Relaxed crystal structures

Hf2TeO6 (I4/mmm), relaxed in r2SCAN+rVV10:
{"group": "I4/mmm", "cell": {"a": 3.616, "c": 15.447}, "sites": [["Hf", "4e", 0, 0, 0.331], ["Te", "2a", 0, 0, 0], ["O", "4d", 0, 0.5, 0.25], ["O", "8g", 0, 0.5, 0.0878]]}

Hf2TeO6 (P21/c), relaxed in r2SCAN+rVV10:
{"group": "P2_1/c", "cell": {"a": 16.512, "b": 5.117, "c": 5.351, "beta": 99.13}, "sites": [["Hf", "4e", 0.0853, 0.038, 0.206], ["Hf", "4e", 0.2238, 0.9675, 0.7878], ["Te", "4e", 0.3963, 0.0011, 0.19], ["O", "4e", 0.02, 0.3217, 0.3528], ["O", "4e", 0.1398, 0.7551, 0.4743], ["O", "4e", 0.1695, 0.2422, 0.5168], ["O", "4e", 0.2852, 0.6473, 0.6645], ["O", "4e", 0.3292, 0.3362, 0.351], ["O", "4e", 0.4252, 0.8169, 0.5176]]}

Hf2TeO6 (P21/c), relaxed in r2SCAN+rVV10:
{"group": "P2_1/c", "cell": {"a": 33.132, "b": 5.155, "c": 5.341, "beta": 99.59}, "sites": [["Hf", "4e", 0.0425, 0.0417, 0.2088], ["Hf", "4e", 0.1113, 0.9588, 0.7923], ["Hf", "4e", 0.1963, 0.0392, 0.2098], ["Hf", "4e", 0.265, 0.9668, 0.7951], ["Te", "4e", 0.3511, -0.0012, 0.1979], ["Te", "4e", 0.4556, 0.01, 0.8253], ["O", "4e", 0.0105, 0.3286, 0.3488], ["O", "4e", 0.0688, 0.7573, 0.4778], ["O", "4e", 0.085, 0.2431, 0.5234], ["O", "4e", 0.1434, 0.6723, 0.6519], ["O", "4e", 0.1642, 0.3284, 0.3497], ["O", "4e", 0.2232, 0.7563, 0.4805], ["O", "4e", 0.2382, 0.2419, 0.5223], ["O", "4e", 0.2955, 0.6457, 0.6755], ["O", "4e", 0.3178, 0.3432, 0.3579], ["O", "4e", 0.366, 0.8143, 0.5284], ["O", "4e", 0.4379, 0.191, 0.4938], ["O", "4e", 0.4898, 0.6285, 0.6759]]}

Sn2TeO6 (C2/c), no spin, relaxed in r2SCAN+rVV10:
{"group": "C2/c", "cell": {"a": 16.507, "b": 4.955, "c": 5.36, "beta": 88.58}, "sites": [["Sn", "8f", 0.3286, 0.2318, 0.3166], ["Te", "4e", 0, 0.2069, 0.25], ["O", "8f", 0.4387, 0.4133, 0.4174], ["O", "8f", 0.3828, 0.0706, 0.014], ["O", "8f", 0.2144, 0.0703, 0.3601]]}

Hf2TeO6 (P21/c), relaxed in r2SCAN+rVV10:
{"group": "P2_1/c", "cell": {"a": 5.226, "b": 5.252, "c": 16.185, "beta": 99.03}, "sites": [["Te", "4e", 0.2223, 0.0464, 0.899], ["Hf", "4e", 0.3002, 0.038, 0.2371], ["Hf", "4e", 0.3012, 0.035, 0.569], ["O", "4e", 0.0507, 0.3174, 0.9539], ["O", "4e", 0.062, 0.3184, 0.2851], ["O", "4e", 0.085, 0.3332, 0.619], ["O", "4e", 0.4339, 0.7255, 0.9899], ["O", "4e", 0.456, 0.7652, 0.324], ["O", "4e", 0.4343, 0.771, 0.6659]]}

Hf2TeO6 (P21/c), relaxed in r2SCAN+rVV10:
{"group": "P2_1/c", "cell": {"a": 6.927, "b": 5.086, "c": 16.823, "beta": 132.38}, "sites": [["Te", "4e", 0.2441, 0.0523, 0.1856], ["Hf", "4e", 0.2946, 0.0285, 0.8616], ["Hf", "4e", 0.2895, 0.0288, 0.5269], ["O", "4e", 0.0726, 0.3211, 0.0684], ["O", "4e", 0.0581, 0.2834, 0.7262], ["O", "4e", 0.0603, 0.3273, 0.3978], ["O", "4e", 0.4228, 0.785, 0.1295], ["O", "4e", 0.4179, 0.7189, 0.8296], ["O", "4e", 0.4643, 0.7558, 0.4928]]}

Hf2TeO6 (P-1), relaxed in r2SCAN+rVV10:
{"group": "P-1", "cell": {"a": 5.204, "b": 5.172, "c": 16.697, "alpha": 89.34, "beta": 100.05, "gamma": 91.09}, "sites": [["Te", "2i", 0.2758, -0.021, 0.0724], ["Te", "2i", 0.758, 0.5235, 0.1178], ["Hf", "2i", 0.2873, 0.4645, 0.2494], ["Hf", "2i", 0.7231, 0.9732, 0.2749], ["Hf", "2i", 0.2748, 0.0438, 0.4082], ["Hf", "2i", 0.7267, 0.5437, 0.4342], ["O", "2i", 0.0727, 0.3414, 0.1373], ["O", "2i", 0.9269, 0.8417, 0.0633], ["O", "2i", 0.9267, 0.6938, 0.2231], ["O", "2i", 0.0692, 0.1866, 0.2956], ["O", "2i", 0.0609, 0.3183, 0.4543], ["O", "2i", 0.9392, 0.8186, 0.385], ["O", "2i", 0.4215, 0.7919, 0.1776], ["O", "2i", 0.6378, 0.2749, -0.0039], ["O", "2i", 0.5802, 0.283, 0.2009], ["O", "2i", 0.4534, 0.7455, 0.3345], ["O", "2i", 0.5515, 0.2544, 0.3515], ["O", "2i", 0.4547, 0.7549, 0.4916]]}

Hf2TeO6 (P21/c), relaxed in r2SCAN+rVV10:
{"group": "P2_1/c", "cell": {"a": 16.418, "b": 5.022, "c": 5.365, "beta": 92.61}, "sites": [["Te", "4e", 0.107, 0.0136, 0.2513], ["Hf", "4e", 0.2621, 0.9629, 0.8664], ["Hf", "4e", 0.4289, 0.0366, 0.2377], ["O", "4e", 0.0719, 0.3482, 0.4156], ["O", "4e", 0.1817, 0.7998, 0.5562], ["O", "4e", 0.2094, 0.319, 0.6958], ["O", "4e", 0.3322, 0.7183, 0.668], ["O", "4e", 0.3594, 0.2872, 0.4353], ["O", "4e", 0.487, 0.7509, 0.4735]]}

Hf2TeO6 (P21/c), relaxed in r2SCAN+rVV10:
{"group": "P2_1/c", "cell": {"a": 33.045, "b": 5.09, "c": 5.363, "beta": 96.56}, "sites": [["Te", "4e", 0.0443, 0.991, 0.1601], ["Te", "4e", 0.1505, 0.0164, 0.7276], ["Hf", "4e", 0.2275, 0.961, 0.3734], ["Hf", "4e", 0.311, 0.0386, 0.7749], ["Hf", "4e", 0.3808, 0.9591, 0.3318], ["Hf", "4e", 0.4654, 0.0411, 0.7207], ["O", "4e", 0.01, 0.3678, 0.3225], ["O", "4e", 0.0621, 0.8126, 0.4869], ["O", "4e", 0.1329, 0.3454, 0.8844], ["O", "4e", 0.1876, 0.8005, 0.0465], ["O", "4e", 0.2015, 0.3183, 0.1911], ["O", "4e", 0.262, 0.7103, 0.1952], ["O", "4e", 0.2768, 0.2946, 0.9532], ["O", "4e", 0.3387, 0.7537, 0.0281], ["O", "4e", 0.3533, 0.2465, 0.0779], ["O", "4e", 0.4138, 0.6855, 0.1698], ["O", "4e", 0.4324, 0.3136, 0.8843], ["O", "4e", 0.4922, 0.755, 0.978]]}

Hf2TeO6 (C2/c), relaxed in r2SCAN+rVV10:
{"group": "C2/c", "cell": {"a": 15.841, "b": 5.074, "c": 5.44, "beta": 99.14}, "sites": [["Hf", "8f", 0.3366, 0.2245, 0.2156], ["Te", "4e", 0, 0.2103, 0.25], ["O", "8f", 0.2678, 0.9577, 0.3835], ["O", "8f", 0.3943, 0.5374, 0.4419], ["O", "8f", 0.4232, 0.0342, 0.5643]]}

Hf2TeO6 (P-1), relaxed in r2SCAN+rVV10:
{"group": "P-1", "cell": {"a": 32.84, "b": 5.1, "c": 5.366, "alpha": 89.9, "beta": 91.78, "gamma": 88.99}, "sites": [["Te", "2i", 0.0441, -0.0109, 0.8808], ["Te", "2i", 0.0445, 0.5063, 0.3817], ["Te", "2i", 0.1526, 0.0315, 0.4096], ["Te", "2i", 0.1484, 0.4937, 0.9035], ["Hf", "2i", 0.2276, 0.9928, 0.012], ["Hf", "2i", 0.2277, 0.5704, 0.5138], ["Hf", "2i", 0.3111, 0.06, 0.3713], ["Hf", "2i", 0.3112, 0.4825, 0.8714], ["Hf", "2i", 0.3809, 0.9722, 0.8925], ["Hf", "2i", 0.3808, 0.5543, 0.3926], ["Hf", "2i", 0.4654, 0.0453, 0.2384], ["Hf", "2i", 0.4655, 0.4628, 0.7383], ["O", "2i", 0.01, 0.367, 0.6862], ["O", "2i", 0.0101, 0.1304, 0.1851], ["O", "2i", 0.0618, 0.8065, 0.5709], ["O", "2i", 0.0624, 0.6837, 0.0704], ["O", "2i", 0.1318, 0.3747, 0.5746], ["O", "2i", 0.1324, 0.1744, 0.0646], ["O", "2i", 0.1885, 0.8472, 0.6988], ["O", "2i", 0.1878, 0.7461, 0.2136], ["O", "2i", 0.2016, 0.3538, 0.8433], ["O", "2i", 0.2007, 0.2239, 0.3391], ["O", "2i", 0.262, 0.7348, 0.8191], ["O", "2i", 0.2622, 0.8176, 0.3177], ["O", "2i", 0.277, 0.3201, 0.5669], ["O", "2i", 0.2769, 0.2299, 0.0664], ["O", "2i", 0.3388, 0.7719, 0.6106], ["O", "2i", 0.3388, 0.7642, 0.1104], ["O", "2i", 0.3535, 0.2628, 0.6526], ["O", "2i", 0.3534, 0.2703, 0.1525], ["O", "2i", 0.4137, 0.694, 0.7146], ["O", "2i", 0.4137, 0.8255, 0.2148], ["O", "2i", 0.4325, 0.3225, 0.4177], ["O", "2i", 0.4325, 0.1928, 0.9177], ["O", "2i", 0.4922, 0.7561, 0.482], ["O", "2i", 0.4921, 0.7457, 0.9821]]}

Hf2TeO6 (P21/c), relaxed in r2SCAN+rVV10:
{"group": "P2_1/c", "cell": {"a": 5.138, "b": 5.148, "c": 34.743, "beta": 94.44}, "sites": [["Hf", "4e", 0.0089, 0.0406, 0.3807], ["Hf", "4e", 0.151, 0.0392, 0.9558], ["Hf", "4e", 0.2769, 0.0423, 0.5313], ["Hf", "4e", 0.4019, 0.0324, 0.1072], ["Te", "4e", -0.0057, 0.0536, 0.7879], ["Te", "4e", 0.4819, 0.5496, 0.8209], ["O", "4e", 0.0445, 0.744, 0.4965], ["O", "4e", 0.0804, 0.2408, 0.5783], ["O", "4e", 0.1256, 0.2377, 0.7462], ["O", "4e", 0.1351, 0.1433, 0.3246], ["O", "4e", 0.1738, 0.7483, 0.071], ["O", "4e", 0.2173, 0.2401, 0.1517], ["O", "4e", 0.2589, 0.1699, 0.901], ["O", "4e", 0.3233, 0.7273, 0.1434], ["O", "4e", 0.322, 0.6064, 0.2986], ["O", "4e", 0.3428, 0.676, 0.8689], ["O", "4e", 0.3994, 0.1798, 0.4778], ["O", "4e", 0.4719, 0.682, 0.4456]]}
